Relaxed crystal structures

Cs2Na2B10O17 (C2/c), relaxed in r2SCAN:
{"group": "C2/c", "cell": {"a": 21.751, "b": 6.574, "c": 11.062, "beta": 105.41}, "sites": [["Cs", "8f", 0.0616, 0.1929, 0.0977], ["Na", "8f", 0.2339, 0.0405, 0.184], ["B", "8f", 0.0558, 0.2994, 0.7381], ["B", "8f", 0.1463, 0.3204, 0.6434], ["B", "8f", 0.1566, 0.1365, 0.8523], ["B", "8f", 0.168, 0.2221, 0.4396], ["B", "8f", 0.1814, 0.4273, 0.007], ["O", "4e", 0, 0.6119, 0.25], ["O", "8f", 0.0791, 0.3621, 0.6422], ["O", "8f", 0.0853, 0.1565, 0.8226], ["O", "8f", 0.1462, 0.1761, 0.5404], ["O", "8f", 0.1733, 0.0818, 0.3533], ["O", "8f", 0.1747, 0.4825, 0.1216], ["O", "8f", 0.1818, 0.2262, 0.979], ["O", "8f", 0.1822, 0.2333, 0.7596], ["O", "8f", 0.185, 0.4222, 0.4201]]}

Na2Mg3Mo4O16 (P1), relaxed in r2SCAN:
{"group": "P1", "cell": {"a": 9.717, "b": 10.272, "c": 12.28, "alpha": 86.63, "beta": 77.45, "gamma": 63.69}, "sites": [["Na", "1a", 0, 0, 0], ["Na", "1a", 0.0376, 0.7039, 0.7531], ["Na", "1a", 0.4598, 0.0345, 0.5152], ["Na", "1a", 0.5447, 0.689, 0.245], ["Na", "1a", 0.7588, 0.9242, 0.2993], ["Na", "1a", 0.9614, 0.2936, 0.2371], ["Mg", "1a", 0.0907, 0.1011, 0.4579], ["Mg", "1a", 0.1307, 0.5144, 0.1675], ["Mg", "1a", 0.3741, 0.4796, 0.325], ["Mg", "1a", 0.4171, 0.8956, 0.0334], ["Mg", "1a", 0.4696, 0.3056, 0.7499], ["Mg", "1a", 0.583, 0.0997, 0.9525], ["Mg", "1a", 0.6295, 0.5168, 0.6671], ["Mg", "1a", 0.8637, 0.4854, 0.8265], ["Mg", "1a", 0.9225, 0.8909, 0.5372], ["Mo", "1a", 0.145, 0.8304, 0.2595], ["Mo", "1a", 0.1831, 0.3709, 0.5852], ["Mo", "1a", 0.1885, 0.2396, 0.9646], ["Mo", "1a", 0.314, 0.7579, 0.5192], ["Mo", "1a", 0.3236, 0.6278, 0.9175], ["Mo", "1a", 0.3605, 0.1625, 0.2348], ["Mo", "1a", 0.6388, 0.8347, 0.7548], ["Mo", "1a", 0.6783, 0.3608, 0.0729], ["Mo", "1a", 0.694, 0.2347, 0.4761], ["Mo", "1a", 0.8131, 0.7606, 0.0214], ["Mo", "1a", 0.8331, 0.6236, 0.4139], ["Mo", "1a", 0.85, 0.1672, 0.7339], ["O", "1a", 0.0314, 0.4944, 0.6887], ["O", "1a", 0.0507, 0.3245, 0.8827], ["O", "1a", 0.0743, 0.9198, 0.3964], ["O", "1a", 0.1377, 0.2365, 0.5418], ["O", "1a", 0.1305, 0.7669, 0.589], ["O", "1a", 0.1269, 0.3415, 0.0926], ["O", "1a", 0.1407, 0.7424, 0.8887], ["O", "1a", 0.1858, 0.6431, 0.2585], ["O", "1a", 0.1909, 0.1443, 0.3029], ["O", "1a", 0.2143, 0.0596, -0.0106], ["O", "1a", 0.2244, 0.4634, 0.4682], ["O", "1a", 0.2871, 0.5322, 0.0336], ["O", "1a", 0.2949, 0.9364, 0.4964], ["O", "1a", 0.3093, 0.8528, 0.1853], ["O", "1a", 0.3191, 0.3493, 0.2362], ["O", "1a", 0.3578, 0.2798, 0.6395], ["O", "1a", 0.3745, 0.659, 0.3894], ["O", "1a", 0.3706, 0.2381, 0.8906], ["O", "1a", 0.4013, 0.741, 0.9518], ["O", "1a", 0.4297, 0.0793, 0.096], ["O", "1a", 0.4501, 0.6655, 0.6021], ["O", "1a", 0.4476, 0.5, 0.7986], ["O", "1a", 0.5018, 0.0739, 0.3136], ["O", "1a", 0.5002, 0.923, 0.6769], ["O", "1a", 0.5514, 0.4741, 0.1931], ["O", "1a", 0.5569, 0.328, 0.3955], ["O", "1a", 0.5668, 0.9232, 0.8923], ["O", "1a", 0.6001, 0.2514, 0.0312], ["O", "1a", 0.6276, 0.3273, 0.6121], ["O", "1a", 0.6273, 0.7732, 0.0879], ["O", "1a", 0.6642, 0.7379, 0.3643], ["O", "1a", 0.6701, 0.1558, 0.7962], ["O", "1a", 0.6777, 0.6471, 0.7575], ["O", "1a", 0.716, 0.0527, 0.4837], ["O", "1a", 0.7118, 0.4668, 0.9621], ["O", "1a", 0.7836, 0.5312, 0.5292], ["O", "1a", 0.7891, 0.9408, -0.0028], ["O", "1a", 0.8096, 0.8528, 0.6873], ["O", "1a", 0.819, 0.3515, 0.7342], ["O", "1a", 0.8607, 0.2437, 0.104], ["O", "1a", 0.8738, 0.2328, 0.408], ["O", "1a", 0.8769, 0.6551, 0.8948], ["O", "1a", 0.9029, 0.7466, 0.4464], ["O", "1a", 0.9307, 0.0781, 0.5963], ["O", "1a", 0.9407, 0.6782, 0.1132], ["O", "1a", 0.9695, 0.4988, 0.3035], ["O", "1a", 0.9784, 0.0761, 0.8176], ["O", "1a", 0.9929, 0.919, 0.19]]}

Na9ScMo6O24 (R-3), relaxed in r2SCAN:
{"group": "R-3", "cell": {"a": 14.918, "c": 19.133}, "sites": [["Na", "18f", 0.0301, 0.2388, 0.2438], ["Na", "18f", 0.0276, 0.237, 0.0509], ["Na", "18f", 0.0257, 0.251, 0.4493], ["Sc", "6c", 0, 0, 0.2574], ["Mo", "18f", -0.0031, 0.8021, 0.3648], ["Mo", "18f", 0.0308, 0.207, 0.8563], ["O", "18f", 0.0011, 0.3987, 0.4927], ["O", "18f", 0.0218, 0.6415, 0.9894], ["O", "18f", 0.0579, 0.8262, 0.4472], ["O", "18f", 0.0579, 0.9226, 0.3175], ["O", "18f", 0.0721, 0.1382, 0.7988], ["O", "18f", 0.0771, 0.2113, 0.9412], ["O", "18f", 0.092, 0.5622, 0.8096], ["O", "18f", 0.0849, 0.5542, 0.2922]]}
